Relaxed structures: R-3m KPrO2(0001) on R-3m Bi2Te3(0001)

4 cells of KPrO2(0001) on 3 of Bi2Te3(0001), with [11-20] along [10-10]; the film is strained by +4.3% and +4.3% in the plane and −3.1% along its normal. The learned potential PET-MAD placed the film on the substrate, for up to three pairs of terminations. DFT then relaxed up to 6 Å on each side of the interface, with the rest of the substrate held and the rest of the film rigid, and the same atoms of each slab alone.

The interface (18 Bi, 12 K, 24 O, 12 Pr and 27 Te atoms), relaxed in r2SCAN+rVV10:
93
Lattice="0 7.6092 0 -6.5898 -3.8046 0 0 0 64" pbc="T T F"
Te -6.583 -3.8 7.476
Te -4.386 0.005 7.476
Te -2.189 3.81 7.476
Bi -4.386 -2.531 9.183
Bi -6.583 1.273 9.183
Bi -2.19 1.273 9.183
Te -6.586 -1.264 11.247
Te -2.193 -1.264 11.247
Te -4.39 2.54 11.247
Bi -4.393 0 13.283
Bi 0 0 13.283
Bi -2.197 3.805 13.283
Te -4.393 -2.536 15.002
Te -2.197 1.268 15.002
Te 0 5.073 15.002
Te -2.197 -1.268 18.015
Te -4.393 2.536 18.015
Te 0 2.536 18.015
Bi -4.393 0 19.734
Bi 0 0 19.734
Bi -2.197 3.805 19.734
Te -4.393 -2.536 21.772
Te -2.197 1.268 21.772
Te 0 5.073 21.772
Bi -2.197 -1.268 23.81
Bi -4.393 2.536 23.81
Bi 0 2.536 23.81
Te -4.393 0 25.529
Te 0 0 25.529
Te -2.197 3.805 25.529
Te -4.393 -2.536 28.542
Te -2.197 1.268 28.542
Te 0 5.073 28.542
Bi -2.197 -1.268 30.261
Bi -4.393 2.536 30.261
Bi 0 2.536 30.261
Te -4.397 0.014 32.331
Te -6.588 3.797 32.322
Te -2.202 3.796 32.319
Bi -4.386 -2.497 34.323
Bi -2.174 1.234 34.33
Bi -0.026 5.061 34.334
Te -4.396 2.538 35.976
Te -2.215 -1.267 36.09
Te 0 2.535 36.069
K -4.686 0.587 38.962
K -4.689 4.457 38.968
O -3.565 -1.283 40.567
O -3.565 2.52 40.564
O -0.033 0.622 40.752
O -0.033 4.419 40.751
Pr -2.302 0.62 41.645
Pr -2.301 4.422 41.646
Pr -5.628 2.521 41.846
Pr -5.63 -1.284 41.861
O -1.303 2.521 42.877
O -1.303 6.325 42.873
O -4.465 0.62 42.976
O -4.464 4.422 42.975
K -3.422 -1.285 44.766
K -0.127 0.618 44.766
K -3.422 2.52 44.766
K -0.127 4.422 44.766
O -5.618 -1.285 46.63
O -2.323 0.618 46.63
O -5.618 2.52 46.63
O -2.323 4.422 46.63
Pr -4.519 0.618 47.773
Pr -1.224 2.52 47.773
Pr -4.519 4.422 47.773
Pr -1.224 6.325 47.773
O -3.422 -1.285 48.916
O -0.127 0.617 48.916
O -3.422 2.519 48.916
O -0.127 4.421 48.916
K -5.619 -1.285 50.781
K -2.324 0.618 50.781
K -5.619 2.52 50.781
K -2.324 4.422 50.781
O -4.572 0.614 52.6
O -4.572 4.419 52.6
O -1.152 2.516 52.669
O -1.152 6.32 52.669
Pr -3.406 -1.286 53.698
Pr -3.406 2.518 53.698
Pr -0.144 0.615 53.908
Pr -0.144 4.419 53.908
O -2.398 0.613 54.826
O -2.398 4.418 54.826
O -5.486 -1.286 55.023
O -5.486 2.519 55.023
K -4.356 0.618 56.551
K -4.356 4.423 56.551

The strained slab of R-3m KPrO2(0001) alone (12 K, 24 O and 12 Pr atoms), relaxed in r2SCAN+rVV10:
48
Lattice="0 7.6092 0 -6.5898 -3.8046 0 0 0 30.72" pbc="T T F"
K -4.677 0.612 6.626
K -4.68 4.415 6.625
O -3.568 -1.291 8.09
O -3.567 2.514 8.09
O -0.032 0.613 8.298
O -0.032 4.418 8.297
Pr -2.289 0.615 9.233
Pr -2.291 4.42 9.232
Pr -5.627 -1.289 9.444
Pr -5.627 2.515 9.444
O -1.297 2.514 10.439
O -1.297 6.32 10.439
O -4.453 0.613 10.53
O -4.452 4.417 10.53
K -3.414 -1.29 12.354
K -0.119 0.612 12.354
K -3.414 2.515 12.354
K -0.119 4.417 12.354
O -5.609 -1.29 14.218
O -2.315 0.612 14.218
O -5.609 2.515 14.218
O -2.315 4.417 14.218
Pr -4.511 0.612 15.361
Pr -1.216 2.515 15.361
Pr -4.511 4.417 15.361
Pr -1.216 6.319 15.361
O -3.413 -1.291 16.503
O -0.118 0.612 16.503
O -3.413 2.514 16.503
O -0.118 4.416 16.503
K -5.61 -1.29 18.369
K -2.315 0.612 18.369
K -5.61 2.515 18.369
K -2.315 4.417 18.369
O -4.563 0.609 20.188
O -4.563 4.414 20.188
O -1.144 2.51 20.257
O -1.144 6.315 20.257
Pr -3.398 -1.292 21.286
Pr -3.398 2.513 21.286
Pr -0.136 0.609 21.496
Pr -0.136 4.414 21.496
O -2.389 0.608 22.414
O -2.389 4.413 22.414
O -5.477 -1.291 22.61
O -5.477 2.514 22.61
K -4.348 0.613 24.139
K -4.348 4.418 24.139
